Relaxed structures: Fddd Ag2SeO4(011) on P31c Ge3N4(10-10)

1 cell of Ag2SeO4(011) on 1 of Ge3N4(10-10), with [100] along [0001]; the film is strained by −0.4% and −1.0% in the plane and +1.1% along its normal. The learned potential PET-MAD placed the film on the substrate, for up to three pairs of terminations. DFT then relaxed up to 6 Å on each side of the interface, with the rest of the substrate held and the rest of the film rigid, and the same atoms of each slab alone.

The interface (24 Ag, 36 Ge, 48 N, 48 O and 12 Se atoms), relaxed in r2SCAN+rVV10:
168
Lattice="5.9356 0 0 0 8.2073 0 0 0 60.48" pbc="T T F"
Ge 5.858 0.799 7.719
N 1.714 1.063 7.865
N 2.252 4.078 8.074
N 4.511 1.734 8.349
N 0.108 7.285 8.3
Ge 2.747 2.467 8.413
N 3.145 6.63 8.691
Ge 1.814 7.738 8.96
Ge 2.812 4.948 9.536
Ge 4.748 6.827 9.523
N 4.598 5.161 10.248
Ge 4.685 1.698 10.262
N 3.068 2.528 10.363
N 1.698 0.004 10.735
N 0.208 2.604 10.77
N 4.726 8.18 10.77
N 1.564 5.278 10.912
Ge 5.91 4.372 11.249
Ge 1.727 1.727 11.316
Ge 1.751 6.816 11.898
Ge 4.731 7.851 12.542
N 0.26 6.886 12.959
N 3.227 6.915 12.976
N 1.616 1.777 13.145
N 5.563 4.104 13.073
N 4.583 1.226 13.463
Ge 5.935 2.436 13.753
Ge 5.935 5.526 14.178
Ge 2.967 1.423 14.338
Ge 2.967 6.54 14.763
N 1.616 5.329 15.052
N 2.595 0 15.442
N 4.583 5.88 15.37
N 0.26 2.811 15.54
N 3.227 2.782 15.557
Ge 1.762 3.767 16.011
Ge 4.73 2.712 16.62
Ge 2.967 0.245 17.227
Ge 4.73 5.831 17.203
N 4.583 1.101 17.494
N 1.767 4.104 17.812
N 4.735 4.104 17.812
N 0.26 6.717 17.828
N 3.227 6.717 17.795
N 1.616 1.101 18.13
Ge 5.935 0.245 18.397
Ge 1.762 5.831 18.421
Ge 1.762 2.712 19.003
Ge 4.73 3.767 19.613
N 0.26 2.782 20.067
N 3.227 2.811 20.084
N 5.563 0 20.181
N 1.616 5.88 20.253
N 4.583 5.329 20.571
Ge 5.935 6.54 20.861
Ge 5.935 1.423 21.285
Ge 2.967 5.526 21.446
Ge 2.967 2.436 21.87
N 1.616 1.226 22.16
N 4.583 1.777 22.478
N 2.595 4.104 22.55
N 0.26 6.915 22.648
N 3.227 6.886 22.664
Ge 1.763 7.867 23.096
Ge 4.729 6.833 23.739
Ge 4.729 1.76 24.308
Ge 2.965 4.359 24.347
N 4.566 5.247 24.68
N 1.756 0.001 24.87
N 4.732 0.037 24.905
N 3.216 2.621 24.908
N 0.241 2.68 24.93
Ge 1.717 1.732 25.435
N 1.661 5.162 25.372
Ge 5.904 4.399 25.665
Ge 1.707 6.847 26.122
Ge 4.806 7.813 26.696
N 0.223 6.783 27.11
N 1.547 1.679 27.295
N 3.107 7.228 27.283
N 5.389 3.994 27.383
N 4.582 1.073 27.875
Ge 5.87 2.363 27.91
Ag 3.495 4.924 27.985
Ge 2.805 0.665 28.128
Ag 0.002 5.754 29.037
O 0.743 2.601 29.601
O 2.292 0.315 29.859
O 2.223 5.722 29.934
Se 2.789 7.068 30.674
O 4.418 7.124 30.736
O 5.12 4.328 30.935
Se 0.123 2.996 31.112
O 5.286 1.663 31.684
O 1.444 3.299 32.062
O 2.016 7.256 32.13
Ag 3.117 1.734 32.38
Ag 5.602 6.061 32.498
Ag 2.179 5.074 33.407
Ag 0.658 0.745 33.531
O 4.083 3.724 33.648
O 4.533 7.847 33.65
O 2.614 1.074 34.823
O 0.064 5.178 34.826
Se 5.036 3.841 34.987
Se 3.573 7.941 34.988
O 0.06 2.5 35.152
O 2.611 6.603 35.152
O 4.101 3.941 36.363
O 4.508 8.043 36.364
Ag 2.06 2.67 36.486
Ag 0.615 6.774 36.487
Ag 5.026 1.786 37.578
Ag 3.58 5.889 37.584
O 1.138 0.518 37.703
O 1.537 4.618 37.705
O 3.031 1.956 38.921
O 5.582 6.059 38.918
Se 2.068 0.619 39.082
Se 0.605 4.719 39.083
O 5.579 3.381 39.247
O 3.028 7.485 39.247
O 1.133 0.719 40.458
O 1.54 4.821 40.459
Ag 3.582 3.552 40.582
Ag 5.027 7.655 40.581
Ag 0.612 2.667 41.679
Ag 2.058 6.771 41.673
O 4.504 1.396 41.8
O 4.106 5.504 41.798
O 2.614 2.837 43.013
O 0.064 6.941 43.016
Se 3.573 1.497 43.178
Se 5.036 5.604 43.178
O 2.611 0.159 43.342
O 0.06 4.263 43.342
O 4.508 1.599 44.554
O 4.101 5.705 44.553
Ag 0.615 0.33 44.677
Ag 2.06 4.433 44.676
Ag 5.026 3.549 45.769
Ag 3.58 7.653 45.775
O 1.138 2.282 45.894
O 1.537 6.381 45.895
O 3.031 3.719 47.111
O 5.582 7.823 47.108
Se 2.068 2.382 47.273
Se 0.605 6.482 47.273
O 3.028 1.041 47.437
O 5.579 5.144 47.437
O 1.128 2.49 48.637
O 1.543 6.589 48.639
Ag 5.045 1.144 48.812
Ag 3.569 5.26 48.809
Ag 2.118 0.331 49.867
Ag 0.516 4.434 49.868
O 4.413 3.058 50.004
O 4.175 7.186 50.007
O 2.581 4.575 51.224
O 0.073 0.461 51.267
Se 3.542 3.24 51.414
Se 5.032 7.343 51.43
O 2.544 1.919 51.622
O 0.08 6.009 51.627
Ag 0.56 2.642 52.206
Ag 2.073 6.732 52.202
O 4.542 3.412 52.708
O 4.022 7.506 52.715

The strained slab of Fddd Ag2SeO4(011) alone (24 Ag, 48 O and 12 Se atoms), relaxed in r2SCAN+rVV10:
84
Lattice="5.9356 0 0 0 8.2073 0 0 0 38.4" pbc="T T F"
O 0.964 6.942 7.617
O 1.484 2.79 7.652
Ag 3.455 3.545 8.146
Ag 4.948 7.711 8.152
O 2.946 0.225 8.728
O 5.438 4.28 8.741
Se 1.98 7.084 8.897
Se 0.511 2.973 8.961
O 2.971 5.766 9.016
O 5.514 1.628 9.206
O 1.408 3.192 10.347
O 1.133 7.195 10.328
Ag 3.414 1.771 10.488
Ag 4.98 5.871 10.463
Ag 0.598 0.937 11.541
Ag 2.069 5.098 11.518
O 4.089 3.725 11.698
O 4.485 7.831 11.693
O 2.602 1.072 12.9
O 0.052 5.175 12.902
Se 5.024 3.838 13.064
Se 3.561 7.938 13.064
O 0.048 2.498 13.229
O 2.6 6.6 13.228
O 4.089 3.939 14.44
O 4.496 8.04 14.44
Ag 2.048 2.668 14.562
Ag 0.603 6.772 14.564
Ag 5.014 1.784 15.655
Ag 3.568 5.887 15.661
O 1.126 0.516 15.78
O 1.525 4.615 15.781
O 3.019 1.953 16.998
O 5.57 6.057 16.995
Se 2.056 0.616 17.159
Se 0.593 4.716 17.159
O 5.567 3.378 17.323
O 3.016 7.483 17.324
O 1.121 0.717 18.535
O 1.528 4.818 18.535
Ag 3.57 3.55 18.659
Ag 5.016 7.653 18.657
Ag 0.6 2.665 19.756
Ag 2.046 6.769 19.75
O 4.492 1.393 19.876
O 4.094 5.501 19.875
O 2.602 2.835 21.09
O 0.052 6.939 21.093
Se 3.561 1.494 21.254
Se 5.024 5.601 21.254
O 2.6 0.156 21.418
O 0.048 4.261 21.419
O 4.496 1.596 22.63
O 4.089 5.702 22.63
Ag 0.603 0.328 22.754
Ag 2.048 4.431 22.752
Ag 5.014 3.547 23.845
Ag 3.568 7.65 23.851
O 1.126 2.279 23.97
O 1.525 6.378 23.971
O 3.019 3.716 25.188
O 5.57 7.82 25.185
Se 2.056 2.379 25.349
Se 0.593 6.48 25.349
O 3.016 1.039 25.514
O 5.567 5.141 25.514
O 1.116 2.488 26.713
O 1.531 6.586 26.715
Ag 5.033 1.141 26.889
Ag 3.557 5.258 26.886
Ag 2.106 0.329 27.944
Ag 0.504 4.432 27.944
O 4.401 3.056 28.081
O 4.163 7.184 28.083
O 0.061 0.459 29.344
O 2.569 4.572 29.3
Se 3.53 3.238 29.491
Se 5.02 7.34 29.506
O 2.532 1.916 29.698
O 0.068 6.006 29.704
Ag 0.548 2.639 30.283
Ag 2.061 6.729 30.278
O 4.53 3.41 30.784
O 4.01 7.503 30.792
